Relaxed structures from a DFT study of these cases:
- C on O's site with added F near the interface of amorphous Al2O3 on amorphous InGaZnO4
- C on O's site near the interface of amorphous Al2O3 on amorphous InGaZnO4

They can include metastable forms and reference structures, such as a clean host or a free molecule. Learned potentials proposed many of the starting structures, and made any amorphous part.

A periodic cell (Al52CFGa20In20O157Zn20, charge +4, net moment 1 μB), relaxed in r2SCAN:
271
Lattice="11 0 0 0 11 0 0 0 25.6374" pbc="T T T"
Ga 8.312 3.676 0.272
O 7.542 9.483 0.26
O 0.28 9.911 0.272
In 2.56 3.889 0.454
Zn 6.889 0.266 0.611
Zn 3.554 0.537 0.659
O 5.678 7.184 0.663
Ga 5.781 5.297 0.955
O 8.975 5.281 1.001
In 9.395 9.086 1.026
O 5.914 3.245 1.147
In 10.935 6.128 1.108
In 3.55 7.466 1.081
O 1.387 7.69 1.155
O 3.9 5.272 1.414
O 9.086 2.618 1.623
Zn 10.987 2.908 1.635
O 3.142 2.2 1.679
O 3.315 9.863 1.659
O 0.454 0.986 1.76
Zn 1.444 9.591 1.859
O 0.905 4.501 2.217
O 5.856 0.394 2.33
O 9.62 7.52 2.502
O 8.86 10.539 2.549
Ga 5.828 2.211 2.597
O 6.39 5.504 2.808
Zn 8.451 5.754 2.815
Ga 10.419 0.313 3.088
O 4.17 7.609 3.093
Zn 4.46 4.809 3.298
Ga 2.908 2.074 3.465
Zn 8.936 2.855 3.522
In 4.29 9.81 3.476
O 0.422 9.727 3.557
O 7.188 2.169 3.901
O 4.638 2.877 3.909
O 0.996 6.771 3.868
Ga 1.171 4.899 4.025
Ga 10.643 7.994 3.97
In 7.309 10.912 3.978
O 9.429 4.594 4.129
In 6.066 7.207 4.109
O 6.141 9.241 4.091
O 3.042 0.444 4.359
O 1.663 3.001 4.399
Zn 2.809 7.191 4.397
O 10.121 1.428 4.535
O 3.105 5.239 4.593
O 7.935 6.932 5.021
Zn 1.576 10.21 5.098
O 3.014 8.94 5.232
Ga 6.016 2.576 5.447
O 5.841 0.655 5.547
O 6.426 4.398 5.735
Zn 0.302 2.779 5.794
O 10.48 8.141 5.791
O 8.282 10.216 5.783
O 0.728 4.855 5.914
In 8.424 5.046 5.853
O 5.075 7.054 5.964
Zn 3.939 0.618 6.101
In 2.751 4.029 6.331
In 9.752 0.541 6.492
F 7.617 2.269 6.522
In 8.565 8.187 6.626
O 4.398 2.573 6.71
Zn 0.296 6.555 6.669
O 0.651 10.675 6.699
Zn 5.338 5.449 6.885
In 3.817 8.211 7.066
O 9.962 2.587 7.203
O 1.748 2.516 7.299
In 6.658 10.73 7.304
O 9.354 6.142 7.413
O 4.445 10.285 7.464
O 1.682 7.692 7.627
O 3.608 5.35 7.762
Ga 0.799 9.341 7.926
O 7.094 8.751 7.987
O 8.557 0.327 8.231
Ga 4.462 2.15 8.521
In 8.214 2.41 8.602
O 7.277 4.473 8.634
O 6.199 1.523 8.665
In 0.399 2.968 8.808
C 6.298 5.229 8.769
O 10.162 9.057 8.753
O 4.362 8.194 9.149
Zn 9.16 5.492 9.235
O 2.039 9.648 9.353
Ga 4.048 10.053 9.358
Ga 3.318 4.942 9.528
O 3.628 0.871 9.558
O 0.084 1.097 9.655
O 9.556 3.696 9.709
O 5.893 5.871 9.728
Zn 2.039 7.633 9.662
O 1.595 4.353 9.769
O 4.286 3.398 9.898
In 6.427 8.154 9.87
Zn 1.771 0.422 10.128
In 9.496 10.918 10.074
O 8.391 7.051 10.243
Ga 10.026 7.99 10.275
O 0.383 6.835 10.47
O 5.713 10.128 10.464
Zn 6.294 0.988 10.573
O 8.141 1.47 10.647
O 3.111 6.377 10.739
O 9.795 9.412 11.441
Ga 3.559 2.55 11.468
O 2.162 1.412 11.706
In 1.244 5.207 11.69
In 9.206 2.825 11.819
Ga 4.077 7.457 11.919
O 3.423 9.29 11.855
O 5.938 7.61 12.021
O 5.079 1.506 12.131
Zn 7.994 6.402 12.101
O 10.953 3.692 12.324
O 3.089 4.095 12.327
O 8.132 4.59 12.373
Zn 4.904 10.438 12.37
O 10.122 1.053 12.816
Ga 0.951 1.26 13.063
O 8.343 7.907 13.263
Ga 9.861 9.067 13.267
O 0.558 8.255 13.447
Ga 2.285 9.079 13.363
O 3.25 7.253 13.506
Ga 5.925 2.177 13.661
O 7.76 2.245 13.677
O 0.761 5.573 13.716
Ga 6.617 8.338 13.747
O 5.838 3.986 13.919
Zn 3.936 4.537 13.909
O 6.133 10.143 13.886
O 1.587 10.744 13.899
Al 7.762 4.134 14.045
Al 0.089 3.995 14.136
O 1.062 2.532 14.33
Al 0.657 6.986 14.706
In 9.294 1.099 14.825
O 9.432 3.783 14.834
O 9.557 9.99 14.78
O 7.505 5.651 14.992
O 3.19 9.232 15.056
O 5.725 7.601 15.219
O 5.255 1.468 15.25
O 4.124 5.723 15.447
Al 3.667 7.514 15.364
Al 6.113 10.918 15.543
O 3.12 3.474 15.725
O 10.221 7.237 15.668
Al 2.037 10.449 15.659
Al 5.863 5.707 15.809
O 1.987 6.82 15.802
O 7.715 0.381 16.121
Al 1.402 2.512 16.089
O 0.676 4.27 16.075
Al 8.64 6.523 16.106
Al 2.403 5.092 16.166
O 2.323 1.036 16.281
Al 9.895 8.981 16.27
O 10.559 1.883 16.449
Al 4.606 2.759 16.401
O 8.194 8.273 16.373
O 0.597 9.629 16.354
Al 9.805 3.563 16.691
O 5.8 4.077 16.69
O 5.535 9.759 16.723
Al 6.529 8.24 16.931
O 8.088 2.784 17.235
O 8.92 5.123 17.181
O 6.674 6.395 17.338
O 3.982 7.684 17.312
Al 7.288 4.294 17.627
Al 7.858 1.12 17.738
O 2.796 10.191 17.666
O 4.321 1.963 17.912
O 2.53 5.21 17.907
Al 4.249 9.327 17.866
O 1.558 2.594 18.031
Al 2.664 1.072 18.141
Al 1.074 9.588 18.063
Al 2.761 6.89 18.367
O 10.167 9.087 18.389
O 10.321 3.501 18.5
O 6.466 0.511 18.634
Al 10.882 1.775 18.629
O 1.393 7.962 18.592
O 9.321 0.766 18.67
Al 1.152 4.298 18.683
O 6.717 8.51 18.702
O 0.894 0.204 18.797
O 0.114 5.745 18.855
Al 7.202 6.794 19.141
Al 9.454 5.054 19.209
Al 10.709 7.43 19.248
O 7.469 4.751 19.32
O 8.946 6.854 19.291
Al 5.13 1.523 19.471
O 4.559 9.357 19.649
Al 9.479 10.267 19.593
Al 6.383 9.972 19.809
O 3.361 0.905 19.87
O 3.468 6.745 19.974
O 0.45 1.909 20.419
O 5.997 2.815 20.436
O 1.873 4.24 20.365
O 5.958 6.401 20.35
O 8.011 10.157 20.488
Al 0.977 0.192 20.692
Al 6.158 4.632 20.779
Al 4.85 7.769 20.763
O 2.082 9.766 20.831
O 5.587 0.367 20.887
O 9.778 4.727 20.931
Al 3.763 10.489 20.941
O 0.109 7.482 20.981
O 10.462 10.325 21.02
Al 2.95 5.474 21.078
Al 1.288 2.982 21.48
O 6.207 8.792 21.472
O 4.387 4.581 21.645
Al 6.61 1.677 21.8
Al 0.057 5.791 21.809
Al 1.674 8.174 21.757
O 3.611 8.245 22.022
Al 7.613 9.62 22.128
O 8.279 2.338 22.225
O 1.818 6.284 22.165
O 7.209 4.857 22.276
Al 8.891 4.179 22.375
O 0.987 0.474 22.507
O 2.686 2.455 22.51
O 0.417 3.959 22.63
O 3.865 10.936 22.747
Al 10.617 10.228 22.835
Al 4.142 3.367 22.907
O 7.022 0.112 23.015
O 9.079 9.076 22.982
O 5.613 2.397 23.115
O 9.798 5.928 23.104
Al 2.459 0.843 23.293
O 0.786 8.866 23.271
O 5.04 6.456 23.639
Al 4.144 7.92 23.645
Al 6.6 5.776 23.662
Al 5.357 10.838 23.71
Al 8.702 1.678 23.833
Al 9.285 7.459 23.753
O 10.016 0.516 24.189
O 9.328 3.503 24.2
O 7.587 7.177 24.202
Al 0.1 3.93 24.322
O 5.351 9.142 24.261
O 4.074 3.492 24.687
O 2.834 8.041 24.8
O 2.147 0.53 24.963
Al 5.726 2.647 24.988
O 6.711 4.598 25.032
Al 1.046 8.402 25.005
O 5.187 0.821 25.208
O 7.511 1.944 25.158
O 1.028 5.134 25.211
O 10.279 7.667 25.222
Al 6.543 8.225 25.195
O 0.616 2.587 25.367
Al 0.446 0.739 25.502

A periodic cell (Al52CFGa20In20O157Zn20, charge +4, net moment 1 μB), relaxed in r2SCAN:
271
Lattice="11 0 0 0 11 0 0 0 25.6374" pbc="T T T"
Ga 8.333 3.689 0.288
O 7.579 9.476 0.265
O 0.298 9.896 0.279
In 2.611 3.889 0.507
Zn 6.92 0.255 0.604
Zn 3.562 0.515 0.65
O 5.695 7.19 0.663
Ga 5.824 5.312 0.993
O 9.032 5.234 1.136
In 10.978 6.109 1.138
In 3.579 7.451 1.103
In 9.424 9.062 1.053
O 5.948 3.217 1.154
O 1.416 7.679 1.166
O 3.953 5.263 1.473
O 9.127 2.563 1.566
Zn 0.028 2.88 1.645
O 3.369 9.822 1.634
O 3.144 2.159 1.693
O 0.483 0.959 1.778
Zn 1.493 9.598 1.85
O 5.908 0.32 2.342
O 0.984 4.448 2.252
O 9.717 7.493 2.525
Ga 5.831 2.137 2.573
O 8.915 10.479 2.596
O 6.471 5.522 2.819
Zn 8.528 5.792 2.952
Ga 10.465 0.284 3.124
O 4.275 7.613 3.112
Zn 8.867 2.834 3.414
Zn 4.633 4.78 3.386
In 4.422 9.797 3.414
Ga 2.95 2.037 3.491
O 0.517 9.722 3.566
O 7.184 2.131 3.888
O 4.668 2.826 3.87
O 1.125 6.745 3.852
Ga 1.413 4.896 4.013
Ga 10.774 7.979 3.962
In 7.434 10.897 4.088
In 6.133 7.204 4.204
O 6.23 9.245 4.18
O 3.179 0.393 4.345
O 9.48 4.412 4.313
Zn 2.927 7.181 4.431
O 10.056 1.402 4.524
O 1.73 2.936 4.509
O 3.229 5.21 4.635
O 8.066 6.891 4.977
Zn 1.702 10.193 5.091
O 3.124 8.91 5.264
Ga 6.039 2.585 5.436
Zn 10.845 3.114 5.372
O 6.337 4.446 5.548
O 6.051 0.669 5.656
O 10.59 8.1 5.766
O 0.853 4.822 5.915
In 8.325 5.016 5.934
O 8.441 10.243 5.904
Zn 4.12 0.515 6.075
O 5.242 7.035 6.095
In 2.733 3.853 6.359
F 7.799 2.661 6.521
O 4.444 2.52 6.576
Zn 0.347 6.506 6.635
In 9.899 0.565 6.659
In 8.704 8.195 6.681
O 0.793 10.672 6.691
Zn 5.33 5.322 6.901
O 10.278 2.572 7.133
In 3.897 8.167 7.105
O 9.413 6.077 7.405
In 6.742 10.733 7.438
O 4.486 10.236 7.519
O 1.747 7.621 7.594
O 3.646 5.252 7.773
O 2.314 2.489 7.913
Ga 0.838 9.278 7.851
O 7.144 8.741 7.972
O 8.576 0.492 8.381
O 6.819 4.518 8.42
Ga 4.135 2.118 8.468
O 10.127 8.911 8.46
O 6.037 1.579 8.576
In 8.01 2.537 8.642
In 0.459 2.884 8.828
O 4.399 8.129 9.216
Zn 9.644 5.588 9.279
O 1.995 9.539 9.357
Ga 4.063 9.969 9.421
O 0.091 0.965 9.524
Ga 3.256 4.888 9.518
O 9.491 3.706 9.636
C 6.499 4.878 9.586
Zn 1.889 7.519 9.599
O 3.693 0.756 9.715
O 1.46 4.468 9.731
In 6.452 8.123 9.836
O 4.207 3.351 9.945
O 5.812 5.81 9.963
Zn 1.78 0.334 10.103
Ga 9.89 8.132 10.105
O 8.328 7.101 10.204
O 0.099 6.753 10.293
In 9.423 0.273 10.441
Zn 6.053 1.066 10.466
O 5.791 10.109 10.468
O 7.886 1.692 10.713
O 2.988 6.377 10.74
O 9.776 9.468 11.359
Ga 3.499 2.54 11.503
O 2.001 1.516 11.597
In 1.212 5.215 11.693
In 9.061 3.032 11.783
O 3.43 9.335 11.809
Ga 4.042 7.479 11.857
Zn 7.92 6.503 12.043
O 5.898 7.637 12.066
O 4.995 1.502 12.184
O 10.86 3.744 12.317
Zn 4.966 10.42 12.344
O 3.011 4.09 12.359
O 8.046 4.716 12.431
O 10.026 1.067 12.579
Ga 0.853 1.285 12.978
Ga 9.833 9.076 13.199
O 8.31 7.964 13.253
Ga 2.274 9.12 13.309
O 0.535 8.283 13.378
O 3.219 7.309 13.467
Ga 5.897 2.183 13.662
O 7.739 2.299 13.69
O 0.717 5.603 13.693
Ga 6.578 8.36 13.762
O 1.529 10.784 13.828
O 5.797 3.989 13.929
Zn 3.921 4.571 13.892
O 6.127 10.175 13.912
Al 0.021 4.037 14.135
Al 7.688 4.199 14.081
O 0.908 2.506 14.3
Al 0.627 7.031 14.661
O 9.553 10.053 14.698
In 9.242 1.145 14.786
O 9.369 3.855 14.841
O 7.437 5.708 15.022
O 3.135 9.279 15.024
O 5.68 7.649 15.245
O 5.246 1.503 15.274
Al 3.622 7.559 15.34
O 4.081 5.763 15.427
O 10.183 7.291 15.613
Al 1.975 10.495 15.601
Al 6.093 10.952 15.564
O 3.073 3.496 15.692
O 1.945 6.854 15.767
Al 5.806 5.776 15.852
O 0.64 4.293 16.03
O 7.709 0.4 16.125
Al 1.341 2.532 16.058
Al 2.361 5.123 16.136
Al 8.617 6.565 16.093
Al 9.855 9.036 16.207
O 2.272 1.065 16.251
O 0.549 9.678 16.326
O 10.491 1.916 16.418
Al 4.569 2.804 16.395
O 8.166 8.32 16.352
Al 9.749 3.594 16.69
O 5.747 4.136 16.711
O 5.505 9.797 16.741
Al 6.509 8.287 16.947
O 8.041 2.83 17.23
O 8.891 5.172 17.181
O 3.936 7.719 17.297
O 6.64 6.445 17.368
Al 7.251 4.348 17.634
Al 7.842 1.161 17.737
O 2.759 10.23 17.656
O 4.282 2.001 17.904
O 2.493 5.239 17.878
Al 4.204 9.359 17.864
O 1.514 2.619 18.009
Al 1.035 9.622 18.04
Al 2.631 1.099 18.124
Al 2.731 6.915 18.36
O 10.15 9.123 18.393
O 10.291 3.531 18.491
O 6.447 0.554 18.627
O 1.37 7.996 18.57
O 9.3 0.811 18.68
Al 10.86 1.81 18.654
Al 1.132 4.326 18.681
O 6.719 8.553 18.711
O 0.867 0.233 18.795
O 0.096 5.774 18.852
Al 9.435 5.087 19.215
Al 7.191 6.837 19.159
Al 10.696 7.465 19.249
O 7.46 4.785 19.329
O 8.934 6.888 19.309
Al 5.11 1.562 19.464
O 4.542 9.383 19.643
Al 9.468 10.304 19.596
Al 6.369 10.011 19.808
O 3.335 0.938 19.861
O 3.452 6.764 19.96
O 0.445 1.934 20.425
O 5.994 2.841 20.439
O 1.869 4.257 20.357
O 5.947 6.428 20.363
O 7.999 10.2 20.489
Al 0.975 0.21 20.691
Al 6.155 4.658 20.794
Al 4.836 7.796 20.759
O 2.085 9.785 20.838
O 5.565 0.399 20.876
O 9.782 4.743 20.93
Al 3.758 10.529 20.932
O 0.116 7.503 20.978
O 10.457 10.348 21.022
Al 2.947 5.492 21.075
Al 1.293 3.001 21.487
O 6.196 8.823 21.462
O 4.38 4.599 21.65
Al 6.61 1.696 21.806
Al 0.055 5.812 21.807
Al 1.679 8.189 21.764
O 3.608 8.233 22.034
Al 7.611 9.636 22.123
O 8.288 2.356 22.239
O 1.813 6.291 22.167
O 7.216 4.871 22.288
Al 8.905 4.202 22.386
O 0.99 0.492 22.504
O 2.69 2.476 22.524
O 0.413 3.968 22.64
O 3.866 10.947 22.744
Al 10.621 10.24 22.837
Al 4.147 3.391 22.925
O 7.006 0.12 23.001
O 9.079 9.089 22.978
O 5.62 2.422 23.121
O 9.795 5.947 23.096
Al 2.462 0.855 23.296
O 0.788 8.874 23.278
Al 6.619 5.782 23.684
O 5.053 6.443 23.651
Al 4.153 7.905 23.654
Al 5.356 10.831 23.708
Al 8.728 1.701 23.844
Al 9.297 7.476 23.758
O 10.027 0.518 24.194
O 9.348 3.522 24.221
O 7.602 7.187 24.212
Al 0.134 3.911 24.34
O 5.362 9.137 24.26
O 4.095 3.497 24.709
O 2.845 8.021 24.807
O 2.155 0.509 24.96
Al 5.741 2.633 24.998
Al 1.062 8.392 25.011
O 6.76 4.625 25.073
O 5.2 0.812 25.21
O 7.521 1.94 25.15
O 1.057 5.109 25.243
O 10.295 7.649 25.233
Al 6.56 8.234 25.202
O 0.634 2.564 25.376
Al 0.457 0.723 25.513

A periodic cell (Al52CFGa20In20O157Zn20, charge +4, net moment 1 μB), relaxed in HSE06:
271
Lattice="11 0 0 0 11 0 0 0 25.6374" pbc="T T T"
Ga 8.346 3.692 0.264
O 7.584 9.458 0.257
O 0.28 9.885 0.263
In 2.633 3.898 0.493
Zn 6.908 0.234 0.59
Zn 3.553 0.532 0.636
O 5.69 7.198 0.634
Ga 5.83 5.328 0.976
In 9.42 9.043 1.044
O 5.947 3.22 1.147
O 9.056 5.239 1.092
In 10.992 6.103 1.107
In 3.587 7.465 1.083
O 1.424 7.673 1.139
O 3.962 5.275 1.451
O 9.129 2.595 1.567
Zn 0.041 2.877 1.611
O 3.363 9.838 1.629
O 0.459 0.947 1.746
O 3.118 2.175 1.684
Zn 1.487 9.602 1.822
O 0.976 4.458 2.247
O 5.919 0.331 2.335
O 9.729 7.485 2.512
Ga 5.862 2.142 2.568
O 8.911 10.457 2.599
O 6.479 5.558 2.804
Zn 8.538 5.772 2.904
Ga 10.456 0.278 3.1
O 4.286 7.63 3.083
Zn 8.877 2.827 3.422
Zn 4.642 4.781 3.361
In 4.411 9.804 3.396
Ga 2.973 2.049 3.485
O 0.519 9.726 3.546
O 1.152 6.761 3.844
O 7.194 2.123 3.893
O 4.69 2.83 3.853
Ga 10.791 7.979 3.941
Ga 1.434 4.912 3.995
In 7.433 10.893 4.085
In 6.133 7.233 4.196
O 6.209 9.268 4.169
O 3.195 0.404 4.333
O 9.453 4.435 4.302
Zn 2.96 7.182 4.421
O 10.074 1.409 4.496
O 1.753 2.947 4.499
O 3.242 5.204 4.615
O 8.025 6.934 5.023
Zn 1.701 10.202 5.075
O 3.127 8.925 5.245
Ga 6.06 2.595 5.441
Zn 10.866 3.123 5.356
O 6.355 4.447 5.564
O 6.085 0.685 5.67
O 10.573 8.089 5.736
O 0.868 4.833 5.885
In 8.323 5.056 5.917
O 8.45 10.262 5.9
O 5.175 7.032 6.048
Zn 4.152 0.53 6.055
In 2.735 3.852 6.346
F 7.826 2.681 6.547
In 9.904 0.578 6.641
O 4.455 2.523 6.573
Zn 0.349 6.515 6.616
In 8.714 8.217 6.678
O 0.776 10.657 6.676
Zn 5.316 5.337 6.884
O 10.337 2.552 7.11
In 3.895 8.201 7.083
O 9.419 6.075 7.393
In 6.769 10.753 7.44
O 4.503 10.248 7.499
O 1.754 7.636 7.581
O 3.643 5.219 7.773
O 2.326 2.51 7.906
Ga 0.843 9.284 7.853
O 7.158 8.767 7.97
O 8.601 0.512 8.38
O 6.817 4.521 8.437
Ga 4.14 2.128 8.466
O 10.136 8.905 8.455
O 6.049 1.578 8.588
In 8.003 2.537 8.66
In 0.471 2.872 8.819
O 4.409 8.143 9.177
Zn 9.662 5.578 9.261
O 2.005 9.542 9.347
Ga 4.077 9.98 9.386
Ga 3.247 4.876 9.517
O 0.116 0.987 9.575
O 9.493 3.693 9.623
C 6.489 4.884 9.59
Zn 1.883 7.519 9.592
O 3.698 0.756 9.696
O 1.454 4.454 9.742
In 6.441 8.135 9.819
O 4.199 3.345 9.951
O 5.811 5.817 9.963
Zn 1.801 0.325 10.132
Ga 9.874 8.13 10.096
O 8.305 7.122 10.203
O 0.084 6.753 10.278
In 9.448 0.284 10.453
Zn 6.067 1.058 10.475
O 5.774 10.103 10.467
O 7.91 1.681 10.725
O 2.987 6.378 10.733
O 9.767 9.468 11.351
Ga 3.512 2.536 11.515
O 2.049 1.472 11.649
In 1.222 5.19 11.699
In 9.064 3.035 11.792
O 3.409 9.32 11.842
Ga 4.023 7.474 11.877
Zn 7.878 6.493 12.029
O 5.874 7.639 12.07
O 5.014 1.504 12.191
O 10.851 3.751 12.321
Zn 4.945 10.417 12.345
O 3.023 4.088 12.357
O 8.036 4.705 12.434
O 10.043 1.074 12.599
Ga 0.869 1.269 13.007
O 8.289 7.955 13.241
Ga 9.818 9.047 13.187
Ga 2.261 9.107 13.339
O 0.523 8.268 13.386
O 3.208 7.299 13.486
Ga 5.911 2.172 13.678
O 7.751 2.292 13.704
O 0.732 5.589 13.69
Ga 6.562 8.353 13.763
O 5.802 3.973 13.944
Zn 3.92 4.536 13.914
O 6.109 10.163 13.921
O 1.514 10.763 13.866
Al 0.023 4.032 14.139
Al 7.692 4.193 14.087
O 0.936 2.52 14.296
Al 0.626 7.011 14.661
O 9.541 10.034 14.68
In 9.234 1.121 14.782
O 9.374 3.875 14.841
O 7.43 5.694 15.034
O 3.117 9.257 15.048
O 5.25 1.494 15.283
O 5.682 7.636 15.253
O 4.078 5.752 15.438
Al 3.61 7.54 15.352
O 10.169 7.273 15.595
Al 1.965 10.473 15.637
Al 6.088 10.938 15.572
O 3.079 3.486 15.7
O 1.935 6.834 15.777
Al 5.802 5.763 15.859
O 0.643 4.283 16.037
O 7.705 0.391 16.124
Al 1.331 2.523 16.059
Al 2.358 5.108 16.147
Al 8.608 6.549 16.102
Al 9.847 9.014 16.169
O 2.257 1.055 16.261
O 0.522 9.664 16.344
O 10.476 1.911 16.38
Al 4.57 2.792 16.406
O 8.17 8.306 16.366
Al 9.745 3.582 16.684
O 5.745 4.125 16.723
O 5.502 9.783 16.747
Al 6.505 8.271 16.949
O 8.041 2.822 17.229
O 8.892 5.159 17.188
O 3.929 7.705 17.299
O 6.646 6.431 17.369
Al 7.254 4.339 17.634
O 2.74 10.212 17.646
Al 7.846 1.154 17.735
O 4.274 1.984 17.907
O 2.485 5.228 17.885
Al 4.191 9.346 17.857
O 1.503 2.607 18.011
Al 2.621 1.086 18.126
Al 1.011 9.604 18.057
Al 2.725 6.903 18.361
O 10.16 9.108 18.437
O 10.29 3.519 18.486
O 6.45 0.549 18.626
O 1.367 7.979 18.579
O 9.307 0.804 18.673
Al 10.862 1.805 18.672
Al 1.124 4.316 18.68
O 6.707 8.532 18.712
O 0.865 0.225 18.801
O 0.091 5.761 18.865
Al 9.431 5.077 19.215
Al 7.189 6.821 19.159
O 7.453 4.773 19.328
O 8.93 6.869 19.31
Al 10.689 7.454 19.26
Al 5.106 1.544 19.462
O 4.536 9.376 19.632
Al 9.472 10.303 19.6
Al 6.365 9.999 19.802
O 3.334 0.917 19.856
O 3.461 6.751 19.954
O 0.453 1.928 20.43
O 5.982 2.831 20.438
O 1.875 4.249 20.351
O 5.949 6.416 20.365
O 7.997 10.192 20.477
Al 0.975 0.202 20.695
Al 4.84 7.789 20.747
Al 6.152 4.647 20.793
O 2.077 9.774 20.836
O 5.564 0.389 20.871
O 9.779 4.728 20.929
Al 3.752 10.509 20.927
O 0.108 7.492 20.985
O 10.45 10.358 21.029
Al 2.951 5.486 21.068
O 6.196 8.823 21.445
Al 1.304 2.998 21.482
O 4.378 4.59 21.653
Al 6.608 1.69 21.794
Al 0.057 5.797 21.799
Al 1.673 8.178 21.757
O 3.61 8.235 22.017
Al 7.61 9.634 22.109
O 8.279 2.355 22.228
O 1.815 6.289 22.151
O 7.21 4.862 22.286
Al 8.898 4.199 22.381
O 0.989 0.482 22.503
O 2.691 2.465 22.523
O 0.431 3.973 22.628
O 3.864 10.943 22.734
Al 10.617 10.234 22.833
Al 4.151 3.374 22.917
O 7.014 0.121 22.988
O 9.075 9.082 22.965
O 5.616 2.4 23.117
O 9.796 5.938 23.085
Al 2.459 0.843 23.288
O 0.783 8.866 23.269
O 5.065 6.466 23.637
Al 4.16 7.921 23.637
Al 6.619 5.784 23.675
Al 9.305 7.471 23.741
Al 5.36 10.846 23.686
Al 8.719 1.694 23.826
O 10.016 0.512 24.174
O 9.352 3.515 24.198
O 7.61 7.184 24.193
O 5.372 9.151 24.238
Al 0.139 3.896 24.322
O 4.104 3.492 24.697
O 2.854 8.032 24.795
O 2.146 0.498 24.948
Al 5.747 2.628 24.994
Al 1.063 8.392 24.997
O 7.525 1.944 25.14
O 6.763 4.633 25.07
O 5.203 0.809 25.2
O 1.07 5.077 25.239
O 10.3 7.643 25.218
Al 6.562 8.232 25.171
O 0.621 2.546 25.348
Al 0.445 0.714 25.489
